Relaxed surfaces of AlCu17P9 (I-4m2)

Miller indices refer to the conventional cell with roughly a = 11.6 Å, c = 5.5 Å. A slab's termination, or an adsorbate's site, needn't be the most stable one. Unless it was free, the lattice is the bulk crystal's, which may come from another functional.

A (301) slab (3 Al, 51 Cu and 27 P atoms), relaxed in r2SCAN with the first 45 atoms held:
81
Lattice="11.6073 0 0 5.8036 10.0451 0 0 0 22.066" pbc="T T F"
Cu 1.951 1.123 6.229
Cu 9.657 1.123 6.229
Cu 5.804 7.797 6.231
Cu 5.804 1.115 6.275
Cu 3.87 4.469 6.298
Cu 7.737 4.469 6.298
Cu 9.68 7.815 6.344
Cu 13.535 7.815 6.344
Cu 11.607 4.464 6.409
P 11.607 2.218 6.47
P 7.731 8.932 6.514
P 15.483 8.932 6.514
P 3.88 2.237 6.617
P 7.728 2.237 6.617
P 5.804 5.58 6.642
P 9.66 5.583 6.608
P 13.554 5.583 6.608
P 11.607 8.942 6.607
Cu 3.85 0.016 7.445
Cu 7.757 0.016 7.445
Cu 1.945 3.327 7.436
Cu 9.663 3.327 7.436
Cu 5.804 3.354 7.439
Cu 3.883 6.702 7.448
Cu 7.724 6.702 7.448
Cu 11.607 6.696 7.442
Al 11.607 0.007 7.459
Cu 3.902 2.215 8.992
Cu 7.705 2.215 8.992
Cu 11.607 2.231 9.003
Cu 5.804 5.575 9.041
Cu 9.642 5.597 8.978
Cu 13.573 5.597 8.978
Cu 7.769 8.909 9.029
Cu 15.445 8.909 9.029
Cu 11.607 8.962 8.987
P 3.875 0.001 9.788
P 7.732 0.001 9.788
P 1.959 3.341 9.789
P 5.804 3.346 9.793
P 9.648 3.341 9.789
P 3.875 6.691 9.797
P 7.732 6.691 9.797
P 11.607 6.713 9.776
P 5.804 10.033 9.816
Al 11.607 4.475 10.638
Cu 1.951 1.097 10.653
Cu 5.804 1.104 10.668
Cu 9.656 1.097 10.653
Cu 3.862 4.481 10.675
Cu 7.745 4.481 10.675
Cu 5.804 7.803 10.669
Cu 9.652 7.812 10.671
Cu 13.563 7.812 10.671
Cu 5.804 3.389 12.147
Cu 11.607 6.782 12.104
Cu 9.677 10.037 12.109
Cu 13.537 10.037 12.109
Cu 1.973 3.32 12.168
Cu 9.634 3.32 12.168
Cu 3.918 6.668 12.155
Cu 7.689 6.668 12.155
Cu 5.804 10.034 12.178
P 1.934 1.111 13.019
P 9.673 1.111 13.019
P 11.607 4.447 13.046
P 3.875 4.457 13.044
P 7.733 4.457 13.044
P 5.804 1.095 13.108
P 5.804 7.804 13.054
P 9.678 7.817 13.124
P 13.536 7.817 13.124
Cu 9.681 5.587 13.206
Cu 13.533 5.587 13.206
Cu 7.745 8.925 13.248
Cu 15.469 8.925 13.248
Cu 3.878 2.211 13.283
Cu 7.729 2.211 13.283
Cu 11.607 2.218 13.272
Cu 5.804 5.575 13.405
Al 11.607 8.923 13.75

A (301) slab (3 Al, 51 Cu and 27 P atoms), relaxed in r2SCAN with the first 45 atoms held:
81
Lattice="11.6073 0 0 5.8036 10.0451 0 0 0 22.066" pbc="T T F"
Al 11.607 8.922 5.807
Cu 5.804 5.571 6.184
Cu 3.88 2.205 6.289
Cu 7.727 2.205 6.289
Cu 11.607 2.215 6.33
Cu 7.747 8.92 6.333
Cu 15.467 8.92 6.333
Cu 9.682 5.585 6.378
Cu 13.533 5.585 6.378
P 5.804 1.084 6.498
P 9.685 7.817 6.479
P 13.529 7.817 6.479
P 1.939 1.105 6.595
P 9.669 1.105 6.595
P 11.607 4.447 6.572
P 3.877 4.452 6.577
P 7.73 4.452 6.577
P 5.804 7.797 6.577
Cu 1.979 3.318 7.399
Cu 9.628 3.318 7.399
Cu 5.804 3.377 7.423
Cu 3.911 6.666 7.421
Cu 7.696 6.666 7.421
Cu 5.804 10.026 7.388
Cu 11.607 6.783 7.47
Cu 9.681 10.031 7.47
Cu 13.534 10.031 7.47
Cu 1.94 1.11 8.979
Cu 5.804 1.107 8.992
Cu 9.667 1.11 8.979
Cu 3.873 4.469 8.978
Cu 7.735 4.469 8.978
Al 11.607 4.461 8.984
Cu 5.804 7.8 8.987
Cu 9.667 7.813 8.988
Cu 13.548 7.813 8.988
P 5.804 10.033 9.75
P 3.875 0.001 9.778
P 7.732 0.001 9.778
P 1.959 3.341 9.777
P 5.804 3.346 9.773
P 9.648 3.341 9.777
P 3.875 6.691 9.768
P 7.732 6.691 9.768
P 11.607 6.713 9.79
Cu 3.894 2.212 10.638
Cu 7.714 2.212 10.638
Cu 5.804 5.577 10.62
Cu 11.607 8.974 10.628
Cu 11.607 2.234 10.71
Cu 9.622 5.601 10.67
Cu 13.592 5.601 10.67
Cu 7.774 8.909 10.657
Cu 15.441 8.909 10.657
Cu 3.853 0.019 12.129
Cu 7.755 0.019 12.129
Al 11.607 0.003 12.127
Cu 1.952 3.329 12.137
Cu 9.655 3.329 12.137
Cu 5.804 3.354 12.132
Cu 3.891 6.697 12.131
Cu 7.716 6.697 12.131
Cu 11.607 6.691 12.118
P 3.88 2.236 12.995
P 7.727 2.236 12.995
P 5.804 5.577 12.99
P 9.664 5.582 13.021
P 13.551 5.582 13.021
P 11.607 8.939 12.995
P 7.732 8.931 13.102
P 15.482 8.931 13.102
P 11.607 2.217 13.153
Cu 11.607 4.46 13.165
Cu 9.68 7.814 13.217
Cu 13.534 7.814 13.217
Cu 5.804 1.113 13.304
Cu 3.869 4.467 13.282
Cu 7.738 4.467 13.282
Cu 1.952 1.122 13.358
Cu 9.656 1.122 13.358
Cu 5.804 7.797 13.363

A (301) slab with H2O added as an adsorbate (3 Al, 51 Cu, 2 H, 1 O and 27 P atoms), relaxed in r2SCAN with the first 45 atoms held:
84
Lattice="5.8036 10.0451 0 -5.8036 10.0451 0 0 0 22.066" pbc="T T F"
Cu -3.853 11.168 6.229
Cu 3.853 11.168 6.229
Cu 0 17.842 6.231
Cu -1.928 7.815 6.344
Cu 1.928 7.815 6.344
Cu 0 11.16 6.275
Cu -1.934 14.514 6.298
Cu 1.934 14.514 6.298
Cu 0 4.464 6.409
P 0 2.218 6.47
P -3.876 8.932 6.514
P 3.876 8.932 6.514
P -1.947 5.583 6.608
P 1.947 5.583 6.608
P 0 8.942 6.607
P -1.924 12.282 6.617
P 1.924 12.282 6.617
P 0 15.625 6.642
Cu 0 6.696 7.442
Cu -1.954 10.061 7.445
Cu 1.954 10.061 7.445
Cu -3.859 13.372 7.436
Cu 0 13.399 7.439
Cu 3.859 13.372 7.436
Cu -1.921 16.747 7.448
Cu 1.921 16.747 7.448
Al 0 0.007 7.459
Cu 0 2.231 9.003
Cu -1.966 5.597 8.978
Cu 1.966 5.597 8.978
Cu -3.838 8.909 9.029
Cu 3.838 8.909 9.029
Cu 0 8.962 8.987
Cu -1.902 12.261 8.992
Cu 1.902 12.261 8.992
Cu 0 15.62 9.041
P 0 6.713 9.776
P -1.929 10.046 9.788
P 1.929 10.046 9.788
P -3.845 13.386 9.789
P 0 13.391 9.793
P 3.845 13.386 9.789
P -1.929 16.736 9.797
P 1.929 16.736 9.797
P 0 20.079 9.816
Al -0.001 4.464 10.647
Cu -1.95 7.815 10.685
Cu 1.951 7.812 10.668
Cu -3.863 11.142 10.682
Cu -0.001 11.144 10.661
Cu 3.86 11.139 10.699
Cu -1.938 14.525 10.687
Cu 1.939 14.525 10.688
Cu 0 17.848 10.683
Cu -0.004 6.761 12.121
Cu -1.945 10.038 12.113
Cu 1.93 10.035 12.114
Cu 0 13.442 12.147
Cu -5.803 10.042 12.167
Cu -3.838 13.359 12.159
Cu 3.835 13.361 12.161
Cu -1.88 16.711 12.154
Cu 1.88 16.713 12.154
P -0.003 4.447 13.066
P -1.927 7.82 13.1
P 1.939 7.807 13.075
P -0.004 11.146 13.055
P -3.876 11.157 13.069
P 3.872 11.158 13.095
P -1.93 14.5 13.062
P 1.93 14.501 13.063
P 0 17.851 13.075
Cu -1.934 5.584 13.199
Cu 1.93 5.576 13.19
Cu -3.867 8.923 13.247
Cu 3.868 8.926 13.237
Cu -0.001 2.222 13.279
Cu -1.929 12.26 13.272
Cu 1.923 12.259 13.268
Cu 0 15.619 13.414
Al 0.009 8.928 13.729
O 0.313 9.079 15.66
H 1.172 8.682 15.874
H 0.35 10.014 15.917

A (301) slab with H2O added as an adsorbate (3 Al, 51 Cu, 2 H, 1 O and 27 P atoms), relaxed in r2SCAN with the first 45 atoms held:
84
Lattice="5.8036 10.0451 0 -5.8036 10.0451 0 0 0 22.066" pbc="T T F"
Al 0 8.922 5.807
Cu 0 15.616 6.184
Cu 0 2.215 6.33
Cu -3.86 8.92 6.333
Cu 3.86 8.92 6.333
Cu -1.923 12.25 6.289
Cu 1.923 12.25 6.289
Cu -1.925 5.585 6.378
Cu 1.925 5.585 6.378
P -1.922 7.817 6.479
P 1.922 7.817 6.479
P 0 11.129 6.498
P 0 4.447 6.572
P -3.865 11.15 6.595
P 3.865 11.15 6.595
P -1.927 14.497 6.577
P 1.927 14.497 6.577
P 0 17.842 6.577
Cu -3.824 13.364 7.399
Cu 0 13.422 7.423
Cu 3.824 13.364 7.399
Cu -1.892 16.711 7.421
Cu 1.892 16.711 7.421
Cu 0 20.071 7.388
Cu 0 6.783 7.47
Cu -1.927 10.031 7.47
Cu 1.927 10.031 7.47
Al 0 4.461 8.984
Cu -1.94 7.813 8.988
Cu 1.94 7.813 8.988
Cu -3.863 11.155 8.979
Cu 0 11.152 8.992
Cu 3.863 11.155 8.979
Cu -1.931 14.515 8.978
Cu 1.931 14.515 8.978
Cu 0 17.845 8.987
P 0 20.079 9.75
P 0 6.713 9.79
P -1.929 10.046 9.778
P 1.929 10.046 9.778
P -3.845 13.386 9.777
P 0 13.391 9.773
P 3.845 13.386 9.777
P -1.929 16.736 9.768
P 1.929 16.736 9.768
Cu -3.834 8.907 10.636
Cu 3.834 8.907 10.636
Cu -1.91 12.258 10.648
Cu 1.91 12.258 10.648
Cu 0 15.624 10.594
Cu 0 2.225 10.718
Cu -1.994 5.602 10.71
Cu 1.994 5.602 10.71
Cu 0 8.978 10.654
Cu 0 6.681 12.112
Cu -1.948 10.06 12.13
Cu 1.948 10.06 12.13
Cu -3.858 13.373 12.134
Cu 0 13.39 12.132
Cu 3.858 13.373 12.134
Cu -1.878 16.771 12.143
Cu 1.878 16.771 12.143
Al 0 20.065 12.128
P 0 15.635 12.939
P 0 8.929 13.031
P -1.926 12.283 13.008
P 1.926 12.283 13.008
P -1.934 5.578 13.07
P 1.934 5.578 13.07
P -3.883 8.924 13.058
P 3.883 8.924 13.058
P 0 2.21 13.154
Cu 0 4.451 13.186
Cu -1.934 7.81 13.21
Cu 1.934 7.81 13.21
Cu -1.93 14.521 13.243
Cu 1.93 14.521 13.243
Cu 0 11.154 13.304
Cu -3.851 11.16 13.353
Cu 3.851 11.16 13.353
Cu 0 17.844 13.639
O 0 17.543 15.81
H -0.765 16.994 16.017
H 0.765 16.994 16.017

A (301) slab with NH3 added as an adsorbate (3 Al, 51 Cu, 3 H, 1 N and 27 P atoms), relaxed in r2SCAN with the first 45 atoms held:
85
Lattice="5.8036 10.0451 0 -5.8036 10.0451 0 0 0 22.066" pbc="T T F"
Cu -3.853 11.168 6.229
Cu 3.853 11.168 6.229
Cu 0 17.842 6.231
Cu -1.928 7.815 6.344
Cu 1.928 7.815 6.344
Cu 0 11.16 6.275
Cu -1.934 14.514 6.298
Cu 1.934 14.514 6.298
Cu 0 4.464 6.409
P 0 2.218 6.47
P -3.876 8.932 6.514
P 3.876 8.932 6.514
P -1.947 5.583 6.608
P 1.947 5.583 6.608
P 0 8.942 6.607
P -1.924 12.282 6.617
P 1.924 12.282 6.617
P 0 15.625 6.642
Cu 0 6.696 7.442
Cu -1.954 10.061 7.445
Cu 1.954 10.061 7.445
Cu -3.859 13.372 7.436
Cu 0 13.399 7.439
Cu 3.859 13.372 7.436
Cu -1.921 16.747 7.448
Cu 1.921 16.747 7.448
Al 0 0.007 7.459
Cu 0 2.231 9.003
Cu -1.966 5.597 8.978
Cu 1.966 5.597 8.978
Cu -3.838 8.909 9.029
Cu 3.838 8.909 9.029
Cu 0 8.962 8.987
Cu -1.902 12.261 8.992
Cu 1.902 12.261 8.992
Cu 0 15.62 9.041
P 0 6.713 9.776
P -1.929 10.046 9.788
P 1.929 10.046 9.788
P -3.845 13.386 9.789
P 0 13.391 9.793
P 3.845 13.386 9.789
P -1.929 16.736 9.797
P 1.929 16.736 9.797
P 0 20.079 9.816
Al 0 4.466 10.655
Cu -1.948 7.814 10.665
Cu 1.948 7.814 10.666
Cu -3.864 11.14 10.697
Cu 0 11.14 10.654
Cu 3.864 11.14 10.697
Cu -1.937 14.526 10.69
Cu 1.937 14.526 10.69
Cu 0 17.847 10.686
Cu 0 6.765 12.125
Cu -1.934 10.039 12.118
Cu 1.934 10.038 12.119
Cu 0 13.441 12.149
Cu -0.001 0 12.167
Cu -3.835 13.359 12.157
Cu 3.836 13.36 12.157
Cu -1.882 16.714 12.154
Cu 1.882 16.714 12.154
P 0 11.151 13.032
P 0 4.449 13.078
P -1.94 7.812 13.059
P 1.939 7.812 13.061
P -3.874 11.16 13.096
P 3.874 11.16 13.095
P -1.93 14.501 13.07
P 1.93 14.501 13.07
P 0 17.853 13.083
Cu -1.932 5.579 13.194
Cu 1.933 5.578 13.193
Cu -3.87 8.927 13.239
Cu 3.869 8.927 13.242
Cu 0 2.224 13.278
Cu -1.926 12.262 13.275
Cu 1.926 12.262 13.273
Cu 0 15.621 13.403
Al 0 8.928 13.711
N -0.004 8.94 15.711
H -0.027 7.994 16.083
H -0.819 9.435 16.064
H 0.826 9.401 16.074

A (301) slab with NH3 added as an adsorbate (3 Al, 51 Cu, 3 H, 1 N and 27 P atoms), relaxed in r2SCAN with the first 45 atoms held:
85
Lattice="5.8036 10.0451 0 -5.8036 10.0451 0 0 0 22.066" pbc="T T F"
Al 0 8.922 5.807
Cu 0 15.616 6.184
Cu 0 2.215 6.33
Cu -3.86 8.92 6.333
Cu 3.86 8.92 6.333
Cu -1.923 12.25 6.289
Cu 1.923 12.25 6.289
Cu -1.925 5.585 6.378
Cu 1.925 5.585 6.378
P -1.922 7.817 6.479
P 1.922 7.817 6.479
P 0 11.129 6.498
P 0 4.447 6.572
P -3.865 11.15 6.595
P 3.865 11.15 6.595
P -1.927 14.497 6.577
P 1.927 14.497 6.577
P 0 17.842 6.577
Cu -3.824 13.364 7.399
Cu 0 13.422 7.423
Cu 3.824 13.364 7.399
Cu -1.892 16.711 7.421
Cu 1.892 16.711 7.421
Cu 0 20.071 7.388
Cu 0 6.783 7.47
Cu -1.927 10.031 7.47
Cu 1.927 10.031 7.47
Al 0 4.461 8.984
Cu -1.94 7.813 8.988
Cu 1.94 7.813 8.988
Cu -3.863 11.155 8.979
Cu 0 11.152 8.992
Cu 3.863 11.155 8.979
Cu -1.931 14.515 8.978
Cu 1.931 14.515 8.978
Cu 0 17.845 8.987
P 0 20.079 9.75
P 0 6.713 9.79
P -1.929 10.046 9.778
P 1.929 10.046 9.778
P -3.845 13.386 9.777
P 0 13.391 9.773
P 3.845 13.386 9.777
P -1.929 16.736 9.768
P 1.929 16.736 9.768
Cu -3.835 8.907 10.624
Cu 3.835 8.907 10.624
Cu 0 15.624 10.589
Cu 0 2.225 10.725
Cu -1.996 5.602 10.72
Cu 1.996 5.602 10.72
Cu 0 8.979 10.661
Cu -1.91 12.257 10.653
Cu 1.91 12.257 10.653
Cu 0 6.676 12.11
Cu -1.953 10.053 12.129
Cu 1.952 10.052 12.129
Cu -3.856 13.37 12.132
Cu 0 13.392 12.134
Cu 3.856 13.37 12.132
Cu -1.864 16.774 12.14
Cu 1.863 16.774 12.14
Al 0 20.06 12.127
P 0 15.637 12.937
P -3.891 8.914 13.046
P 0 8.92 13.042
P 3.89 8.914 13.045
P -1.927 12.28 13.016
P 1.926 12.28 13.016
P -1.931 5.573 13.082
P 1.931 5.573 13.082
P 0 2.204 13.174
Cu 0 4.443 13.18
Cu -1.939 7.803 13.202
Cu 1.938 7.803 13.203
Cu -1.931 14.522 13.237
Cu 1.93 14.522 13.238
Cu 0 11.148 13.281
Cu -3.852 11.153 13.343
Cu 3.851 11.153 13.343
Cu 0 17.815 13.743
N -0.006 17.673 15.809
H -0.793 17.121 16.13
H 0.84 17.229 16.145
H -0.071 18.585 16.245
